Relaxed structures from a DFT study of Zn(C2H5)2 adsorbed on Mo(110)

They can include metastable forms and reference structures, such as a clean host or a free molecule. Learned potentials proposed many of the starting structures, and made any amorphous part.

A slab (C4H10Mo64Zn), relaxed in rev-vdW-DF2 with the first 32 atoms held:
79
Lattice="10.9074 0 0 -3.6358 10.2836 0 0 0 25" pbc="T T F"
Mo 0 0 6
Mo 2.727 0 6
Mo 5.454 0 6
Mo 8.181 0 6
Mo -0.909 2.571 6
Mo 1.818 2.571 6
Mo 4.545 2.571 6
Mo 7.272 2.571 6
Mo -1.818 5.142 6
Mo 0.909 5.142 6
Mo 3.636 5.142 6
Mo 6.363 5.142 6
Mo -2.727 7.713 6
Mo 0 7.713 6
Mo 2.727 7.713 6
Mo 5.454 7.713 6
Mo 0.909 1.285 8.226
Mo 3.636 1.285 8.226
Mo 6.363 1.285 8.226
Mo 9.089 1.285 8.226
Mo 0 3.856 8.226
Mo 2.727 3.856 8.226
Mo 5.454 3.856 8.226
Mo 8.181 3.856 8.226
Mo -0.909 6.427 8.226
Mo 1.818 6.427 8.226
Mo 4.545 6.427 8.226
Mo 7.272 6.427 8.226
Mo -1.818 8.998 8.226
Mo 0.909 8.998 8.226
Mo 3.636 8.998 8.226
Mo 6.363 8.998 8.226
Mo 2.721 0.004 10.455
Mo 5.446 0.002 10.459
Mo 10.895 0.006 10.47
Mo 1.808 2.58 10.47
Mo 4.545 2.571 10.456
Mo 7.282 2.563 10.47
Mo 9.996 2.573 10.468
Mo -1.807 5.135 10.47
Mo 0.913 5.146 10.454
Mo 3.644 5.14 10.462
Mo 6.371 5.136 10.46
Mo -2.727 7.712 10.456
Mo -0.005 7.719 10.459
Mo 2.726 7.713 10.47
Mo 5.458 7.706 10.462
Mo 4.542 10.278 10.454
Mo 0.916 1.281 12.576
Mo 3.632 1.281 12.602
Mo 6.327 1.278 12.583
Mo 2.754 3.863 12.592
Mo 5.46 3.858 12.604
Mo 8.179 3.857 12.595
Mo 1.832 6.449 12.579
Mo 4.557 6.418 12.6
Mo 7.272 6.421 12.604
Mo -0.913 6.463 12.582
Mo -1.814 9.004 12.602
Mo 0.893 9.009 12.599
Mo 3.619 8.977 12.578
Mo 6.367 8.971 12.593
Mo 9.059 1.246 12.704
Mo 0.028 3.897 12.705
H 8.089 0.575 14.738
Zn -0.821 2.506 14.722
H 0.335 5.028 14.732
H 6.513 9.446 15.233
H 2.329 3.538 15.281
C 8.924 0.973 15.365
C 0.219 4.118 15.372
C 1.556 3.788 16.034
C 6.049 10.096 16.001
H 8.384 1.577 16.117
H -0.54 4.443 16.107
H 10.51 0.154 16.645
H 1.94 4.638 16.624
H 5.385 9.456 16.608
H 1.489 2.914 16.701

A slab (C4H10Mo64Zn), relaxed in rev-vdW-DF2 with the first 32 atoms held:
79
Lattice="10.9074 0 0 -3.6358 10.2836 0 0 0 25" pbc="T T F"
Mo 0 0 6
Mo 2.727 0 6
Mo 5.454 0 6
Mo 8.181 0 6
Mo -0.909 2.571 6
Mo 1.818 2.571 6
Mo 4.545 2.571 6
Mo 7.272 2.571 6
Mo -1.818 5.142 6
Mo 0.909 5.142 6
Mo 3.636 5.142 6
Mo 6.363 5.142 6
Mo -2.727 7.713 6
Mo 0 7.713 6
Mo 2.727 7.713 6
Mo 5.454 7.713 6
Mo 0.909 1.285 8.226
Mo 3.636 1.285 8.226
Mo 6.363 1.285 8.226
Mo 9.089 1.285 8.226
Mo 0 3.856 8.226
Mo 2.727 3.856 8.226
Mo 5.454 3.856 8.226
Mo 8.181 3.856 8.226
Mo -0.909 6.427 8.226
Mo 1.818 6.427 8.226
Mo 4.545 6.427 8.226
Mo 7.272 6.427 8.226
Mo -1.818 8.998 8.226
Mo 0.909 8.998 8.226
Mo 3.636 8.998 8.226
Mo 6.363 8.998 8.226
Mo 9.993 2.552 10.44
Mo 2.72 0.006 10.464
Mo 5.447 0 10.468
Mo 1.797 2.583 10.476
Mo 4.539 2.574 10.459
Mo 7.267 2.573 10.462
Mo -1.795 5.127 10.483
Mo 3.643 5.141 10.456
Mo 6.368 5.141 10.46
Mo 0.906 5.151 10.459
Mo -2.718 7.706 10.462
Mo -0.005 7.72 10.461
Mo 2.731 7.713 10.467
Mo 5.458 7.709 10.462
Mo -3.634 10.277 10.456
Mo 4.538 10.274 10.451
Mo 9.062 1.248 12.587
Mo 0.898 1.309 12.614
Mo 3.632 1.287 12.606
Mo 6.345 1.289 12.601
Mo 8.182 3.841 12.589
Mo 2.761 3.866 12.591
Mo 5.454 3.861 12.604
Mo 4.562 6.425 12.606
Mo 7.253 6.426 12.593
Mo -0.915 6.459 12.641
Mo 1.852 6.454 12.554
Mo -1.816 9.014 12.595
Mo 0.91 9.017 12.601
Mo 3.638 9.003 12.598
Mo 6.377 8.987 12.597
Mo 0.012 3.878 12.771
H -0.495 6.629 14.724
Zn 9.986 2.394 14.755
C 0.14 4.51 15.006
H 1.218 4.765 15.019
H -1.773 5.529 15.391
C -0.692 5.732 15.388
H 0.078 3.803 15.871
H 7.132 2.589 16.037
H 8.747 0.618 16.112
C 9.075 1.638 16.359
H -0.419 6.148 16.375
C 7.904 2.505 16.819
H 9.854 1.552 17.136
H 8.218 3.529 17.076
H 7.417 2.083 17.715

A slab (C4H10Mo64Zn), relaxed in rev-vdW-DF2 with the first 32 atoms held:
79
Lattice="10.9074 0 0 -3.6358 10.2836 0 0 0 25" pbc="T T F"
Mo 0 0 6
Mo 2.727 0 6
Mo 5.454 0 6
Mo 8.181 0 6
Mo -0.909 2.571 6
Mo 1.818 2.571 6
Mo 4.545 2.571 6
Mo 7.272 2.571 6
Mo -1.818 5.142 6
Mo 0.909 5.142 6
Mo 3.636 5.142 6
Mo 6.363 5.142 6
Mo -2.727 7.713 6
Mo 0 7.713 6
Mo 2.727 7.713 6
Mo 5.454 7.713 6
Mo 0.909 1.285 8.226
Mo 3.636 1.285 8.226
Mo 6.363 1.285 8.226
Mo 9.089 1.285 8.226
Mo 0 3.856 8.226
Mo 2.727 3.856 8.226
Mo 5.454 3.856 8.226
Mo 8.181 3.856 8.226
Mo -0.909 6.427 8.226
Mo 1.818 6.427 8.226
Mo 4.545 6.427 8.226
Mo 7.272 6.427 8.226
Mo -1.818 8.998 8.226
Mo 0.909 8.998 8.226
Mo 3.636 8.998 8.226
Mo 6.363 8.998 8.226
Mo 0.006 7.733 10.439
Mo 2.725 0.007 10.456
Mo 5.461 0.01 10.451
Mo 8.187 0 10.467
Mo -0.904 2.563 10.461
Mo 1.809 2.578 10.462
Mo 4.54 2.574 10.462
Mo 7.268 2.571 10.467
Mo -1.815 5.133 10.459
Mo 3.63 5.143 10.46
Mo 6.355 5.142 10.456
Mo 0.886 5.157 10.483
Mo -2.706 7.7 10.476
Mo 2.731 7.71 10.462
Mo 5.46 7.71 10.46
Mo -3.629 10.278 10.464
Mo 0.907 1.27 12.595
Mo 3.621 1.295 12.597
Mo 6.36 1.28 12.598
Mo 9.088 1.265 12.6
Mo 0.006 3.823 12.643
Mo 8.146 3.829 12.553
Mo 2.746 3.858 12.593
Mo 5.436 3.858 12.606
Mo 1.815 6.443 12.59
Mo 4.545 6.422 12.604
Mo 7.236 6.419 12.592
Mo -1.807 8.974 12.614
Mo 0.935 9.033 12.587
Mo 3.652 8.994 12.601
Mo 6.366 8.997 12.606
Mo -0.922 6.403 12.768
H -0.405 3.636 14.721
Zn -0.005 7.9 14.76
H 8.764 5.483 15.01
C -1.068 5.751 14.99
C -0.224 4.54 15.38
H 0.854 4.757 15.389
H -1.011 6.466 15.848
H 2.741 7.487 16.194
H 1.293 9.592 16.154
H -0.498 4.123 16.368
C 0.872 8.607 16.403
C 1.944 7.658 16.936
H 0.065 8.771 17.137
H 1.532 6.672 17.204
H 2.427 8.062 17.844

A slab (C4H10Mo64Zn), relaxed in rev-vdW-DF2 with the first 32 atoms held:
79
Lattice="10.9074 0 0 -3.6358 10.2836 0 0 0 25" pbc="T T F"
Mo 0 0 6
Mo 2.727 0 6
Mo 5.454 0 6
Mo 8.181 0 6
Mo -0.909 2.571 6
Mo 1.818 2.571 6
Mo 4.545 2.571 6
Mo 7.272 2.571 6
Mo -1.818 5.142 6
Mo 0.909 5.142 6
Mo 3.636 5.142 6
Mo 6.363 5.142 6
Mo -2.727 7.713 6
Mo 0 7.713 6
Mo 2.727 7.713 6
Mo 5.454 7.713 6
Mo 0.909 1.285 8.226
Mo 3.636 1.285 8.226
Mo 6.363 1.285 8.226
Mo 9.089 1.285 8.226
Mo 0 3.856 8.226
Mo 2.727 3.856 8.226
Mo 5.454 3.856 8.226
Mo 8.181 3.856 8.226
Mo -0.909 6.427 8.226
Mo 1.818 6.427 8.226
Mo 4.545 6.427 8.226
Mo 7.272 6.427 8.226
Mo -1.818 8.998 8.226
Mo 0.909 8.998 8.226
Mo 3.636 8.998 8.226
Mo 6.363 8.998 8.226
Mo 5.462 0.018 10.441
Mo -0.902 2.572 10.467
Mo 1.824 2.566 10.462
Mo 4.543 2.577 10.457
Mo 7.278 2.58 10.451
Mo 0.913 5.135 10.461
Mo 3.627 5.149 10.462
Mo 6.358 5.145 10.463
Mo 9.085 5.141 10.467
Mo 0.002 7.704 10.458
Mo 2.704 7.727 10.483
Mo 5.448 7.714 10.46
Mo 8.173 7.714 10.456
Mo -3.629 10.281 10.459
Mo -0.888 10.271 10.477
Mo 4.55 10.282 10.461
Mo 0.912 1.285 12.606
Mo 3.642 1.268 12.605
Mo 6.39 1.324 12.59
Mo 9.109 1.281 12.599
Mo 0.001 3.837 12.6
Mo 2.725 3.842 12.598
Mo 5.442 3.868 12.597
Mo 8.178 3.854 12.598
Mo -0.945 6.401 12.552
Mo 1.824 6.394 12.641
Mo 4.56 6.432 12.595
Mo 7.255 6.428 12.606
Mo -1.851 8.988 12.592
Mo 3.634 9.015 12.593
Mo 6.362 8.993 12.604
Mo 0.901 8.978 12.767
Zn 5.505 0.138 14.747
H 1.342 6.276 14.729
H -0.35 8.163 15.006
C 0.733 8.397 15.021
C 1.535 7.158 15.411
H 2.619 7.344 15.439
H 0.782 9.1 15.891
H 7.095 1.697 16.004
H 4.885 2.955 16.002
C 6.158 1.204 16.302
H 1.232 6.737 16.388
C 5.125 2.219 16.787
H 6.41 0.466 17.082
H 4.176 1.743 17.081
H 5.492 2.782 17.663

A slab (C4H10Mo64Zn), relaxed in rev-vdW-DF2 with the first 32 atoms held:
79
Lattice="10.9074 0 0 -3.6358 10.2836 0 0 0 25" pbc="T T F"
Mo 0 0 6
Mo 2.727 0 6
Mo 5.454 0 6
Mo 8.181 0 6
Mo -0.909 2.571 6
Mo 1.818 2.571 6
Mo 4.545 2.571 6
Mo 7.272 2.571 6
Mo -1.818 5.142 6
Mo 0.909 5.142 6
Mo 3.636 5.142 6
Mo 6.363 5.142 6
Mo -2.727 7.713 6
Mo 0 7.713 6
Mo 2.727 7.713 6
Mo 5.454 7.713 6
Mo 0.909 1.285 8.226
Mo 3.636 1.285 8.226
Mo 6.363 1.285 8.226
Mo 9.089 1.285 8.226
Mo 0 3.856 8.226
Mo 2.727 3.856 8.226
Mo 5.454 3.856 8.226
Mo 8.181 3.856 8.226
Mo -0.909 6.427 8.226
Mo 1.818 6.427 8.226
Mo 4.545 6.427 8.226
Mo 7.272 6.427 8.226
Mo -1.818 8.998 8.226
Mo 0.909 8.998 8.226
Mo 3.636 8.998 8.226
Mo 6.363 8.998 8.226
Mo 0 0.004 10.452
Mo 2.738 0 10.472
Mo 5.453 0.007 10.458
Mo -0.904 2.571 10.464
Mo 1.817 2.577 10.459
Mo 4.545 2.572 10.462
Mo 7.268 2.559 10.457
Mo 0.901 5.146 10.473
Mo 3.639 5.14 10.452
Mo 6.354 5.139 10.454
Mo 9.081 5.144 10.456
Mo 0.005 7.715 10.465
Mo 2.718 7.721 10.475
Mo 5.454 7.712 10.458
Mo 8.178 7.713 10.46
Mo 4.547 10.281 10.462
Mo 0.911 1.284 12.612
Mo 3.626 1.3 12.585
Mo 6.37 1.28 12.593
Mo 9.094 1.293 12.608
Mo 0.01 3.847 12.602
Mo 8.183 3.838 12.591
Mo 2.728 3.866 12.612
Mo 5.445 3.871 12.601
Mo 1.894 6.401 12.61
Mo 4.57 6.426 12.608
Mo 7.279 6.433 12.629
Mo -1.896 9.042 12.581
Mo 3.655 9.01 12.596
Mo 6.363 8.999 12.611
Mo -0.911 6.475 12.666
Mo 0.905 8.965 12.716
C 0.675 7.308 14.347
H -0.287 6.742 14.618
H 0.583 9.594 14.6
H 1.489 6.613 14.722
Zn 8.59 5.323 14.82
C 0.703 8.587 15.177
H 1.639 8.698 15.738
H -0.161 8.65 15.855
H -0.589 3.274 16.418
H 0.354 4.769 16.356
C -1.791 5.082 16.718
C -0.497 4.279 16.86
H 8.277 4.58 17.226
H -1.696 6.085 17.167
H -0.209 4.145 17.917
